Relaxed surfaces of Rb2ErCl5 (Pnma)

Miller indices refer to the conventional cell with roughly a = 9.4 Å, b = 7.3 Å, c = 14.7 Å. A slab's termination, or an adsorbate's site, needn't be the most stable one. Unless it was free, the lattice is the bulk crystal's, which may come from another functional.

A (001) slab (20 Cl, 4 Er and 8 Rb atoms), relaxed in r2SCAN+rVV10:
32
Lattice="7.2322 0 0 0 9.1612 0 0 0 29.1961" pbc="T T F"
Cl 5.424 4.744 7.957
Rb 1.808 5.147 8.192
Cl 0.048 7.83 9.271
Cl 3.568 7.83 9.271
Cl 1.808 2.045 9.389
Rb 5.424 1.575 9.722
Er 5.424 6.3 10.02
Cl 0.006 4.594 11.002
Cl 3.61 4.594 11.002
Er 1.808 2.786 11.86
Rb 1.808 7.525 12.219
Cl 5.424 7.176 12.474
Cl 3.707 1.299 12.6
Cl 7.141 1.299 12.6
Rb 5.424 4.244 13.979
Cl 1.808 4.256 13.973
Cl 1.808 8.836 15.223
Rb 5.424 8.825 15.217
Cl 3.707 5.88 16.596
Cl 7.141 5.88 16.596
Cl 5.424 2.595 16.722
Rb 1.808 2.944 16.977
Er 1.808 7.367 17.336
Cl 0.006 0.013 18.194
Cl 3.61 0.013 18.194
Er 5.424 1.719 19.176
Rb 5.424 6.156 19.474
Cl 1.808 6.626 19.807
Cl 0.048 3.25 19.925
Cl 3.568 3.25 19.925
Rb 1.808 0.567 21.004
Cl 5.424 0.163 21.239

A (101) slab (40 Cl, 8 Er and 16 Rb atoms), relaxed in r2SCAN+rVV10 with the first 28 atoms held:
64
Lattice="7.2322 0 0 0 17.1992 0 0 0 30.9268" pbc="T T F"
Er 5.424 10.318 12.585
Rb 5.424 5.88 12.894
Cl 5.424 2.686 12.961
Cl 1.808 5.907 12.957
Rb 1.808 2.637 13.404
Cl 5.424 14.799 13.422
Cl 0.088 11.734 13.46
Cl 3.528 11.734 13.46
Rb 1.808 14.845 13.473
Er 5.424 0.156 13.568
Cl 5.424 8.677 14.603
Rb 1.808 9.097 14.751
Cl 0.088 0.334 15.223
Cl 3.528 0.334 15.223
Cl 3.704 4.546 15.703
Cl 7.144 4.546 15.703
Rb 5.424 12.982 16.176
Cl 1.808 13.402 16.324
Er 1.808 4.723 17.359
Rb 5.424 2.242 17.523
Rb 5.424 7.234 17.454
Cl 1.808 7.28 17.505
Cl 3.704 10.345 17.466
Cl 7.144 10.345 17.466
Cl 1.808 2.194 17.966
Rb 1.808 16.199 18.033
Cl 5.424 16.172 17.97
Er 1.808 11.761 18.342
Cl 3.733 16.94 8.014
Cl 7.115 16.94 8.014
Cl 1.808 8.507 8.569
Rb 5.424 8.159 8.737
Rb 5.424 2.332 9.562
Er 1.808 17.083 9.584
Cl 3.766 5.484 9.759
Cl 7.082 5.484 9.759
Cl 1.808 2.407 9.916
Rb 5.424 14.81 9.943
Cl 1.808 14.459 10.144
Cl 5.424 11.374 10.19
Rb 1.808 11.271 10.486
Er 1.808 6.817 10.555
Cl 0.009 8.622 11.589
Cl 3.607 8.622 11.589
Cl 0.017 17.139 11.631
Cl 3.6 17.139 11.631
Cl 3.633 4.94 19.296
Cl 7.216 4.94 19.296
Cl 3.625 13.457 19.338
Cl 7.224 13.457 19.338
Rb 5.424 10.808 20.44
Er 5.424 15.262 20.371
Cl 1.808 10.705 20.736
Cl 5.424 7.62 20.783
Cl 5.424 2.472 21.01
Rb 1.808 7.269 20.984
Cl 0.15 16.595 21.168
Cl 3.466 16.595 21.168
Er 5.424 4.996 21.342
Rb 1.808 2.548 21.364
Rb 1.808 13.92 22.19
Cl 5.424 13.572 22.358
Cl 0.117 5.139 22.912
Cl 3.499 5.139 22.912

A (102) slab (40 Cl, 8 Er and 16 Rb atoms), relaxed in r2SCAN+rVV10 with the first 32 atoms held:
64
Lattice="7.2322 0 0 0 23.4008 0 0 0 30.5891" pbc="T T F"
Er 5.424 0.804 13.088
Cl 3.704 11.709 13.391
Cl 7.144 11.709 13.391
Cl 3.704 5.653 13.649
Cl 7.144 5.653 13.649
Er 1.808 13.334 13.748
Cl 5.424 21.744 13.797
Rb 1.808 21.804 13.831
Cl 0 15.287 14.12
Cl 3.616 15.287 14.12
Cl 1.808 8.83 14.443
Rb 5.424 8.77 14.409
Er 5.424 17.239 14.492
Cl 0.088 1.52 14.591
Cl 3.528 1.52 14.591
Cl 0.088 18.865 14.849
Cl 3.528 18.865 14.849
Er 1.808 6.369 15.152
Rb 5.424 4.083 16.129
Cl 1.808 13.2 16.305
Rb 5.424 13.154 16.254
Cl 1.808 4.184 16.563
Cl 5.424 16.359 16.94
Rb 1.808 16.805 16.94
Cl 0 7.173 16.969
Cl 3.616 7.173 16.969
Rb 5.424 20.942 16.998
Cl 1.808 21.388 16.999
Cl 5.424 10.162 17.376
Cl 5.424 1.146 17.633
Rb 1.808 1.192 17.685
Rb 1.808 10.264 17.81
Cl 3.726 21.871 8.002
Cl 7.122 21.871 8.002
Rb 5.424 1.258 8.729
Cl 1.808 1.668 8.824
Er 1.808 22.572 9.433
Rb 5.424 20.536 10.563
Cl 1.808 20.286 10.823
Cl 1.808 14.231 11.304
Cl 0.023 23.295 11.326
Cl 3.593 23.295 11.326
Cl 5.424 2.891 11.595
Rb 5.424 13.858 11.562
Cl 5.424 17.387 11.879
Rb 1.808 3.183 12.206
Rb 1.808 17.438 12.206
Er 5.424 7.923 18.834
Cl 3.657 18.821 19.052
Cl 7.192 18.821 19.052
Er 1.808 20.494 19.434
Cl 5.424 5.462 19.465
Rb 1.808 5.704 19.62
Cl 3.646 22.41 19.772
Cl 7.202 22.41 19.772
Er 5.424 1.057 20.2
Cl 0.107 8.692 20.244
Cl 3.509 8.692 20.244
Cl 0.15 2.569 20.531
Cl 3.466 2.569 20.531
Rb 5.424 20.223 21.595
Cl 1.808 20.371 22.023
Rb 1.808 0.364 22.331
Cl 5.424 0.046 22.612

A (100) slab (40 Cl, 8 Er and 16 Rb atoms), relaxed in r2SCAN+rVV10 with the first 42 atoms held:
64
Lattice="7.2322 0 0 0 14.5563 0 0 0 36.1529" pbc="T T F"
Cl 3.704 5.623 12.531
Cl 7.144 5.623 12.531
Rb 5.424 8.542 12.843
Er 5.424 13.633 12.966
Cl 1.808 8.819 13.193
Cl 5.424 1.541 13.799
Er 1.808 6.355 14.026
Rb 1.808 1.264 14.148
Cl 0.088 12.901 14.461
Cl 3.528 12.901 14.461
Rb 5.424 4.28 15.444
Cl 1.808 4.269 15.512
Cl 0 7.278 15.786
Cl 3.616 7.278 15.786
Rb 1.808 10.276 16.129
Cl 5.424 10.287 16.061
Cl 3.704 1.655 17.111
Cl 7.144 1.655 17.111
Rb 5.424 13.292 17.424
Er 5.424 8.201 17.546
Cl 1.808 13.015 17.773
Cl 5.424 5.737 18.38
Er 1.808 0.923 18.606
Rb 1.808 6.014 18.729
Cl 0.088 8.933 19.042
Cl 3.528 8.933 19.042
Rb 5.424 2.998 20.024
Cl 1.808 3.009 20.092
Cl 0 0 20.367
Cl 3.616 0 20.367
Cl 5.424 11.547 20.641
Rb 1.808 11.559 20.709
Cl 3.704 5.623 21.692
Cl 7.144 5.623 21.692
Rb 5.424 8.542 22.005
Er 5.424 13.633 22.127
Cl 1.808 8.819 22.354
Cl 5.424 1.541 22.96
Er 1.808 6.355 23.187
Rb 1.808 1.264 23.31
Cl 0.088 12.901 23.622
Cl 3.528 12.901 23.622
Cl 3.731 1.82 8.107
Cl 7.117 1.82 8.107
Rb 5.424 13.594 8.479
Cl 1.808 13.095 8.58
Er 1.808 1.01 9.466
Rb 5.424 3.149 10.801
Cl 1.808 2.885 11.188
Cl 3.63 14.482 11.216
Cl 7.219 14.482 11.216
Cl 5.424 11.454 11.48
Rb 1.808 11.751 11.662
Rb 5.424 4.473 24.491
Cl 1.808 4.175 24.672
Cl 0.014 7.204 24.937
Cl 3.602 7.204 24.937
Cl 5.424 10.164 24.964
Rb 1.808 10.427 25.352
Er 5.424 8.288 26.686
Cl 5.424 5.817 27.573
Rb 1.808 6.316 27.674
Cl 0.115 9.098 28.045
Cl 3.501 9.098 28.045
